Relaxed structures from a DFT study of randomly placed Mo atoms on Si sites in Mo3Si (Pm-3n); 6.2 per 100 lattice sites, or 25% of the Si sites

They can include metastable forms, forms that only their symmetry keeps from distorting, and reference structures, such as a clean host or a free molecule. Many lattices were held, and may come from another functional. Learned potentials proposed many of the starting structures, and made any amorphous part.

A periodic cell (156 Mo and 36 Si atoms), relaxed in PBEsol with the lattice free:
192
Lattice="0.0007 -9.7735 -9.7732 0.0025 -9.7766 9.7763 -14.6442 0.0024 -0.0015" pbc="T T T"
Mo -13.438 -9.775 -7.352
Mo -10.974 -9.773 -7.358
Mo -1.202 -9.779 -7.358
Mo -3.671 -9.745 -7.361
Si -7.346 -12.215 -7.329
Mo -8.557 -9.807 -7.35
Mo -6.097 -9.784 -7.338
Mo -7.348 -7.323 -7.325
Mo -14.595 -12.217 -6.1
Mo -9.785 -12.223 -6.113
Mo -4.916 -12.19 -6.111
Mo -9.81 -7.367 -6.107
Mo -14.605 -7.33 -6.092
Mo -4.879 -7.32 -6.103
Mo -4.876 -14.662 -4.875
Mo -12.187 -13.452 -4.907
Mo -7.371 -13.435 -4.891
Mo -2.402 -13.444 -4.883
Mo -12.185 -10.981 -4.924
Mo -7.338 -10.993 -4.904
Mo -2.46 -10.988 -4.924
Si -9.756 -9.795 -4.891
Si -4.89 -9.755 -4.895
Si 0 -9.774 -4.91
Mo -12.189 -8.567 -4.909
Mo -7.328 -8.561 -4.865
Mo -2.446 -8.569 -4.873
Mo -12.235 -6.102 -4.909
Mo -7.291 -6.106 -4.866
Mo -2.441 -6.088 -4.867
Mo -9.755 -4.913 -4.877
Mo -9.744 -12.222 -3.673
Mo -4.917 -12.18 -3.667
Mo -0.01 -12.215 -3.676
Mo -9.724 -7.366 -3.66
Mo -4.881 -7.318 -3.664
Mo -0.042 -7.32 -3.673
Mo -13.435 -14.702 -2.46
Mo -13.427 -9.775 -2.488
Mo -6.112 -9.779 -2.468
Mo -3.66 -9.736 -2.454
Mo -1.212 -9.737 -2.459
Mo -6.118 -4.87 -2.474
Mo -3.65 -4.879 -2.476
Mo -1.215 -4.868 -2.451
Mo -13.426 -4.834 -2.455
Mo -10.974 -14.689 -2.446
Mo -8.54 -14.656 -2.444
Mo -6.108 -14.663 -2.425
Mo -3.661 -14.708 -2.411
Mo -1.207 -14.699 -2.448
Mo -12.197 -12.226 -2.443
Si -7.331 -12.22 -2.448
Mo -2.46 -12.214 -2.424
Mo -10.975 -9.781 -2.432
Mo -8.541 -9.789 -2.425
Mo -12.204 -7.317 -2.449
Si -7.307 -7.335 -2.435
Si -2.447 -7.308 -2.441
Mo -10.983 -4.852 -2.406
Mo -8.534 -4.878 -2.398
Mo -9.753 -17.11 -1.225
Mo -4.884 -17.108 -1.222
Mo -0.005 -17.123 -1.219
Mo -14.638 -12.273 -1.215
Mo -4.921 -12.266 -1.219
Mo -9.723 -12.239 -1.207
Mo -9.731 -7.316 -1.212
Mo -4.881 -7.307 -1.224
Mo -0.01 -7.273 -1.216
Mo -9.763 -2.426 -1.237
Mo -4.877 -2.414 -1.239
Mo -0.005 -2.424 -1.222
Mo -12.206 -18.334 -0.018
Mo -7.325 -18.336 -0.025
Mo -2.436 -18.342 -0.037
Mo -12.206 -15.883 -0.024
Mo -7.327 -15.887 -0.033
Mo -2.435 -15.88 -0.027
Si -14.64 -14.68 0.005
Si -9.764 -14.667 -0.015
Si -4.881 -14.672 0.014
Mo -12.204 -13.456 0.028
Mo -7.319 -13.45 0.023
Mo -12.153 -11 0.027
Mo -7.344 -11.017 0.014
Mo -14.619 -9.775 -0.006
Si -9.746 -9.768 0.002
Mo -4.896 -9.792 0.009
Mo -12.163 -8.548 0.025
Mo -7.33 -8.535 0
Mo -2.45 -8.548 0.01
Mo -12.204 -6.1 0.034
Mo -7.34 -6.116 0.012
Mo -2.398 -6.117 0.009
Si -14.628 -4.867 -0.001
Si -9.769 -4.878 0.022
Mo -4.875 -4.867 -0.012
Mo -12.206 -3.658 -0.004
Mo -2.403 -3.656 -0.042
Mo -7.361 -3.646 0.001
Mo -12.206 -1.211 -0.009
Mo -7.32 -1.219 0.001
Mo -2.449 -1.205 -0.032
Si -9.767 -0.005 -0.004
Mo -2.434 -13.45 0.065
Mo -2.437 -10.999 0.051
Mo -14.608 -17.106 1.203
Mo -9.795 -17.116 1.206
Mo -4.888 -17.089 1.211
Mo -14.627 -12.243 1.231
Mo -9.775 -12.223 1.241
Mo -4.879 -12.244 1.239
Mo -14.61 -7.315 1.233
Mo -9.771 -7.321 1.242
Mo -4.882 -7.329 1.243
Mo -14.602 -2.439 1.206
Mo -9.781 -2.441 1.213
Mo -4.919 -2.425 1.213
Si -12.206 -17.12 2.423
Mo -2.414 -17.095 2.446
Mo -10.983 -14.676 2.41
Mo -8.552 -14.643 2.417
Si -7.318 -12.217 2.445
Mo -10.997 -9.77 2.429
Mo -8.523 -9.768 2.411
Si -7.326 -7.324 2.449
Mo -10.984 -4.879 2.438
Mo -8.537 -4.879 2.441
Mo -3.653 -4.925 2.437
Mo -1.206 -4.921 2.444
Mo -2.446 -2.465 2.425
Si -12.196 -2.437 2.433
Mo -13.427 -14.673 2.456
Mo -6.096 -14.637 2.459
Mo -3.671 -14.65 2.461
Mo -1.196 -14.647 2.459
Si -12.206 -12.226 2.458
Si -2.434 -12.221 2.468
Mo -13.407 -9.777 2.501
Mo -6.123 -9.782 2.486
Mo -3.639 -9.773 2.48
Mo -1.221 -9.77 2.476
Si -12.199 -7.318 2.462
Si -2.425 -7.349 2.455
Mo -13.422 -4.883 2.453
Mo -6.111 -4.875 2.454
Mo -9.77 -12.214 3.665
Mo -4.866 -12.204 3.666
Mo 0.004 -12.209 3.669
Mo -4.881 -7.367 3.655
Mo -14.626 -7.34 3.664
Mo -9.771 -7.306 3.656
Si -4.869 -14.64 4.888
Si -0.005 -14.641 4.895
Mo -12.22 -13.436 4.893
Mo -7.302 -13.424 4.883
Mo -2.43 -13.441 4.882
Mo -12.221 -11.008 4.908
Mo -7.295 -11.011 4.887
Mo -2.44 -11.001 4.897
Mo -9.755 -9.757 4.884
Si -4.868 -9.783 4.891
Si -0.007 -9.78 4.897
Mo -12.22 -8.543 4.91
Mo -7.291 -8.537 4.898
Mo -2.435 -8.546 4.905
Mo -12.195 -6.113 4.893
Mo -7.362 -6.12 4.892
Mo -2.403 -6.11 4.896
Si -14.622 -4.905 4.882
Si -9.772 -4.891 4.88
Mo -9.759 -12.212 6.119
Mo -4.865 -12.209 6.121
Mo -0.015 -12.203 6.113
Mo -4.882 -7.362 6.117
Mo 0.003 -7.358 6.107
Mo -9.766 -7.316 6.124
Si -12.21 -12.203 7.343
Si -7.316 -12.212 7.337
Si -2.432 -12.209 7.32
Mo -13.42 -9.778 7.327
Mo -6.11 -9.78 7.322
Mo -3.66 -9.774 7.32
Mo -1.216 -9.776 7.32
Si -12.209 -7.335 7.336
Si -7.318 -7.328 7.327
Si -2.436 -7.35 7.329
Mo -10.99 -9.768 7.365
Mo -8.529 -9.772 7.357
Si -14.638 -9.778 9.755
Si -4.886 -9.764 9.759

A periodic cell (156 Mo and 36 Si atoms), relaxed in PBEsol with the lattice free:
192
Lattice="4.8847 -9.7703 4.8849 14.6593 4.8857 -0.0041 -0.0033 4.8834 14.6545" pbc="T T T"
Mo 14.66 2.441 1.215
Mo 9.818 2.459 1.207
Mo 8.561 -0.03 2.441
Mo 13.46 0.036 2.439
Mo 15.87 -0.006 2.45
Mo 10.991 0.051 2.447
Mo 7.324 2.428 2.426
Si 12.232 2.467 2.45
Mo 13.448 4.895 2.441
Si 2.425 -2.454 2.458
Si 7.309 -2.44 2.46
Mo 1.214 0.004 2.458
Mo 3.65 -0.008 2.487
Mo 6.089 -0.049 2.465
Mo 4.854 -2.452 3.671
Mo 9.752 -2.438 3.673
Mo 14.681 -2.423 3.676
Mo 4.841 2.385 3.668
Mo 9.819 2.45 3.674
Mo 14.669 2.453 3.669
Mo 7.281 -8.554 4.91
Mo 7.299 -6.096 4.915
Mo 12.222 -6.083 4.864
Si 4.871 -4.881 4.896
Si 9.753 -4.868 4.887
Si 14.663 -4.872 4.881
Si 19.533 -4.88 4.891
Mo 2.437 -3.666 4.897
Mo 7.294 -3.67 4.887
Mo 12.22 -3.662 4.887
Mo 17.107 -3.666 4.883
Mo 2.432 -1.234 4.893
Mo 7.304 -1.216 4.885
Mo 12.223 -1.208 4.876
Mo 17.102 -1.207 4.889
Si 4.867 -0.026 4.905
Si 9.771 0.007 4.87
Si 14.668 0.017 4.889
Mo 2.419 1.214 4.897
Mo 7.321 1.209 4.883
Mo 12.243 1.212 4.871
Mo 7.371 3.658 4.87
Mo 12.247 3.678 4.87
Si 14.664 4.891 4.882
Mo 4.88 -7.319 6.106
Mo 9.703 -7.298 6.104
Mo 4.862 -2.455 6.11
Mo 9.73 -2.444 6.095
Mo 14.683 -2.43 6.092
Mo 4.851 2.392 6.108
Mo 9.81 2.455 6.092
Mo 14.678 2.452 6.099
Si 7.299 -7.333 7.342
Mo 3.657 -4.894 7.331
Mo 6.087 -4.884 7.343
Mo 8.533 -4.887 7.311
Mo 10.991 -4.886 7.298
Mo 13.452 -4.876 7.335
Mo 15.882 -4.866 7.326
Si 7.3 -2.461 7.318
Si 2.442 -2.447 7.333
Mo 12.201 -2.417 7.347
Si 17.108 -2.443 7.313
Mo 1.217 -0.006 7.324
Mo 3.654 -0.025 7.333
Mo 6.087 -0.046 7.349
Mo 8.542 -0.04 7.292
Mo 13.458 0.037 7.33
Mo 15.884 0.007 7.323
Mo 10.996 0.055 7.289
Si 2.421 2.423 7.324
Mo 7.336 2.435 7.338
Si 12.248 2.461 7.305
Mo 8.554 4.929 7.296
Mo 11.011 4.888 7.278
Mo 13.448 4.88 7.318
Mo 4.87 -7.332 8.545
Mo 9.734 -2.451 8.547
Mo 14.716 -2.427 8.546
Mo 14.686 2.449 8.541
Mo 9.831 2.465 8.541
Mo 14.658 7.333 8.548
Mo 4.857 -2.462 8.55
Mo 4.827 2.424 8.553
Mo 9.775 -0.002 9.746
Mo 2.432 1.194 9.746
Mo 2.425 3.67 9.743
Mo 12.254 6.111 9.718
Mo 7.276 -6.122 9.763
Si 4.871 -4.898 9.764
Mo 9.788 -4.909 9.773
Si 14.69 -4.872 9.756
Mo 7.291 -3.67 9.769
Mo 12.253 -3.664 9.8
Mo 17.12 -3.661 9.764
Mo 2.442 -1.226 9.77
Mo 7.289 -1.244 9.772
Mo 12.257 -1.217 9.79
Mo 17.114 -1.215 9.762
Si 4.874 -0.021 9.774
Si 14.677 0.005 9.767
Mo 7.302 1.217 9.793
Mo 12.261 1.236 9.761
Mo 17.105 1.217 9.758
Mo 7.323 3.645 9.808
Mo 12.256 3.668 9.766
Si 4.875 4.865 9.763
Mo 9.768 4.904 9.764
Si 14.67 4.878 9.753
Mo 4.875 -7.337 10.992
Mo 4.872 -2.468 10.993
Mo 9.763 -2.438 11
Mo 14.689 -2.431 10.981
Mo 4.909 2.431 10.983
Mo 9.783 2.427 10.994
Mo 14.679 2.437 10.98
Mo 14.66 7.328 10.978
Mo 6.095 -4.903 12.185
Mo 8.531 -4.918 12.214
Si 7.311 -2.463 12.198
Si 12.223 -2.429 12.215
Si 17.117 -2.433 12.187
Mo 3.669 -0.051 12.207
Mo 6.104 -0.014 12.206
Mo 8.535 -0.009 12.222
Mo 11.002 0.006 12.217
Mo 13.438 0.007 12.197
Mo 15.89 0.016 12.193
Mo 18.322 0.002 12.193
Mo 2.456 2.425 12.215
Si 7.338 2.437 12.232
Si 12.236 2.44 12.193
Si 17.1 2.433 12.21
Mo 3.653 4.872 12.175
Mo 6.106 4.87 12.185
Mo 8.545 4.902 12.243
Mo 10.998 4.869 12.227
Mo 13.454 4.864 12.188
Mo 15.87 4.858 12.205
Mo 12.194 7.329 12.211
Mo 10.998 -4.879 12.259
Mo 4.884 -2.46 13.431
Mo 9.751 -2.478 13.415
Mo 14.689 -2.402 13.414
Mo 4.903 2.393 13.442
Mo 14.663 2.446 13.429
Mo 9.778 2.473 13.422
Mo 9.75 7.331 13.449
Mo 14.648 7.32 13.441
Si 4.876 -4.888 14.642
Mo 7.311 -3.674 14.625
Mo 12.185 -3.651 14.646
Mo 7.286 -1.231 14.633
Mo 12.254 -1.226 14.644
Mo 17.099 -1.211 14.617
Si 14.674 0.018 14.632
Mo 12.255 1.224 14.624
Mo 17.099 1.215 14.639
Mo 12.219 3.678 14.615
Mo 17.103 3.67 14.638
Mo 7.351 6.102 14.641
Si 4.868 -0.019 14.659
Mo 9.768 -0.007 14.666
Mo 2.439 1.205 14.692
Mo 7.284 1.222 14.67
Mo 2.402 3.666 14.69
Mo 7.357 3.654 14.672
Mo 4.879 4.883 14.651
Si 9.783 4.896 14.658
Si 14.665 4.885 14.651
Mo 12.227 6.102 14.688
Mo 12.222 8.573 14.678
Mo 4.844 -2.45 15.86
Mo 9.792 -2.483 15.878
Mo 14.639 -2.407 15.863
Mo 4.846 2.41 15.884
Mo 9.754 2.477 15.873
Mo 14.689 2.459 15.856
Mo 6.085 -4.893 17.107
Mo 7.324 -2.43 17.101
Si 12.217 -2.448 17.093
Mo 3.654 -0.021 17.107
Mo 6.082 0.025 17.105
Mo 10.988 -0.024 17.12
Mo 13.458 -0.024 17.081
Mo 18.33 0.033 17.089
Mo 8.539 0.051 17.123
Mo 15.869 0.051 17.093
Mo 12.212 2.446 17.077
Si 17.093 2.452 17.091
Mo 4.842 -2.427 18.33
Mo 9.798 -2.409 18.319

A periodic cell (156 Mo and 36 Si atoms), relaxed in PBEsol with the lattice free:
192
Lattice="0.0035 -9.7727 -9.773 0.0032 -9.7715 9.7717 -14.6549 -4.881 0" pbc="T T T"
Mo -9.811 -12.18 -8.552
Mo -4.841 -12.215 -8.565
Mo -13.427 -14.661 -7.37
Si -2.435 -12.214 -7.356
Mo -1.233 -9.758 -7.373
Mo -10.998 -14.652 -7.321
Mo -8.542 -14.69 -7.35
Si -12.233 -12.191 -7.332
Mo -7.33 -12.232 -7.325
Mo -6.092 -9.78 -7.333
Mo -3.673 -9.767 -7.332
Mo -9.808 -12.178 -6.108
Mo -4.848 -12.215 -6.102
Mo -0.009 -12.22 -6.123
Mo -0.008 -7.297 -6.116
Mo -12.177 -18.31 -4.882
Mo -12.217 -15.887 -4.882
Mo -7.279 -15.877 -4.925
Mo -9.748 -14.651 -4.871
Si -4.867 -14.665 -4.902
Mo -12.225 -13.429 -4.905
Mo -7.281 -13.442 -4.856
Mo -2.456 -13.441 -4.927
Mo -12.227 -10.979 -4.915
Mo -7.33 -10.968 -4.876
Mo -2.451 -10.987 -4.929
Si -4.89 -9.765 -4.882
Mo -0.01 -9.751 -4.883
Si -9.777 -9.745 -4.892
Mo -7.323 -8.552 -4.862
Mo -2.478 -8.538 -4.894
Mo -2.443 -6.096 -4.883
Mo -14.625 -17.098 -3.672
Mo -9.767 -17.133 -3.674
Mo -4.852 -17.123 -3.679
Mo -9.724 -12.16 -3.665
Mo -4.909 -12.2 -3.679
Mo -9.749 -7.319 -3.658
Mo -4.898 -7.31 -3.665
Mo -0.036 -7.278 -3.66
Mo -8.543 -19.581 -2.455
Mo -10.969 -19.509 -2.452
Mo -7.319 -17.092 -2.469
Mo -3.668 -14.701 -2.457
Mo -2.427 -12.217 -2.473
Mo -8.54 -9.77 -2.457
Mo -10.997 -9.73 -2.472
Si -12.225 -7.322 -2.458
Mo -13.432 -19.508 -2.402
Si -12.201 -17.102 -2.419
Si -2.446 -17.123 -2.441
Mo -13.436 -14.688 -2.396
Mo -10.987 -14.699 -2.413
Mo -1.212 -14.713 -2.415
Mo -8.543 -14.627 -2.405
Mo -6.079 -14.618 -2.44
Mo -12.208 -12.218 -2.446
Si -7.306 -12.198 -2.426
Mo -6.093 -9.767 -2.427
Mo -13.442 -9.732 -2.433
Mo -3.673 -9.731 -2.447
Mo -1.228 -9.719 -2.413
Si -7.32 -7.324 -2.442
Si -2.459 -7.309 -2.44
Mo -6.096 -4.877 -2.443
Mo -3.668 -4.89 -2.443
Mo -1.226 -4.89 -2.433
Mo -14.646 -17.094 -1.202
Mo -9.769 -17.095 -1.202
Mo -4.861 -17.106 -1.208
Mo -0.029 -17.105 -1.221
Mo -9.739 -12.248 -1.221
Mo -4.883 -12.211 -1.204
Mo -9.755 -7.322 -1.225
Mo -4.882 -7.32 -1.221
Mo -0.033 -7.324 -1.217
Mo -0.029 -2.442 -1.222
Mo -12.25 -23.2 0.003
Mo -7.318 -20.751 -0.032
Mo -12.208 -20.746 0.028
Si -4.869 -19.552 -0.005
Si -9.763 -19.526 -0.002
Mo -12.2 -18.33 0.005
Mo -7.316 -18.329 0.001
Mo -2.438 -18.328 -0.001
Mo -12.206 -15.867 0.012
Mo -7.318 -15.873 0.013
Mo -2.441 -15.863 0.013
Si -9.769 -14.658 0.022
Si -4.879 -14.655 0.001
Si 0.005 -14.666 0.02
Mo -12.211 -13.439 0.049
Mo -7.327 -13.445 0.017
Mo -2.436 -13.445 0.007
Mo -12.248 -10.998 0.022
Mo -7.301 -10.995 0.009
Mo -2.44 -10.987 0.008
Mo -9.781 -9.789 0.003
Si -4.878 -9.758 0.001
Si 0.003 -9.763 0.019
Mo -2.447 -8.559 0.008
Mo -12.238 -8.535 -0.023
Mo -7.302 -8.543 0.003
Mo -12.24 -6.118 -0.025
Mo -7.299 -6.116 -0.006
Mo -2.447 -6.108 0.002
Mo -9.777 -4.857 -0.016
Si -4.869 -4.89 -0.007
Si -0.016 -4.877 -0.01
Mo -7.276 -3.664 -0.036
Mo -2.451 -3.667 -0.016
Mo -2.447 -1.215 -0.016
Si -0.014 -0.011 -0.006
Mo -14.642 -21.979 1.215
Mo -14.632 -17.095 1.217
Mo -9.793 -17.083 1.215
Mo -4.859 -17.104 1.205
Mo -14.647 -12.213 1.22
Mo -9.778 -12.238 1.234
Mo -4.884 -12.207 1.212
Mo -9.769 -7.328 1.223
Mo -4.872 -7.33 1.218
Mo -0.016 -2.447 1.226
Mo -13.438 -19.509 2.444
Mo -10.979 -19.509 2.449
Mo -8.55 -19.522 2.442
Si -12.209 -17.094 2.449
Si -2.436 -17.107 2.436
Mo -13.443 -14.68 2.448
Mo -6.08 -14.61 2.449
Si -12.212 -12.23 2.447
Si -7.329 -12.213 2.448
Mo -13.425 -9.763 2.398
Mo -6.093 -9.788 2.431
Mo -3.666 -9.743 2.448
Si -12.216 -7.326 2.437
Si -7.311 -7.348 2.427
Si -2.438 -7.324 2.438
Mo -6.093 -4.913 2.422
Mo -3.66 -4.892 2.434
Mo -1.227 -4.9 2.4
Mo -7.317 -17.079 2.46
Mo -10.985 -14.674 2.463
Mo -3.673 -14.693 2.461
Mo -1.209 -14.686 2.451
Mo -8.556 -14.626 2.456
Mo -2.441 -12.223 2.457
Mo -11.005 -9.777 2.474
Mo -8.533 -9.793 2.46
Mo -1.213 -9.743 2.451
Mo -9.754 -7.368 3.642
Mo -14.629 -17.095 3.677
Mo -9.798 -17.087 3.68
Mo -4.865 -17.093 3.679
Mo -14.648 -12.235 3.653
Mo -9.771 -12.219 3.664
Mo -4.896 -12.206 3.678
Mo -4.884 -7.344 3.662
Mo -12.221 -18.317 4.901
Mo -12.223 -15.872 4.903
Mo -7.322 -15.86 4.901
Si -9.767 -14.651 4.877
Si -4.879 -14.652 4.899
Si 0 -14.643 4.891
Mo -12.218 -13.442 4.853
Mo -7.31 -13.443 4.886
Mo -2.44 -13.443 4.915
Mo -12.185 -10.999 4.864
Mo -7.311 -10.989 4.884
Mo -2.439 -10.988 4.916
Mo -14.642 -9.784 4.887
Si -9.753 -9.787 4.881
Si -4.878 -9.776 4.879
Si 0.003 -9.785 4.894
Mo -7.317 -8.566 4.853
Mo -2.428 -8.564 4.876
Mo -2.464 -6.117 4.866
Mo -9.734 -12.226 6.101
Mo -4.865 -12.218 6.099
Mo -0.02 -12.215 6.104
Mo -0.026 -7.377 6.103
Mo -13.443 -14.692 7.335
Mo -10.989 -14.68 7.287
Mo -8.534 -14.646 7.293
Mo -12.206 -12.205 7.333
Si -7.297 -12.217 7.31
Si -2.443 -12.214 7.335
Mo -6.081 -9.804 7.32
Mo -3.675 -9.767 7.323
Mo -1.224 -9.768 7.339
Mo -9.723 -12.185 8.549
Mo -4.868 -12.214 8.555
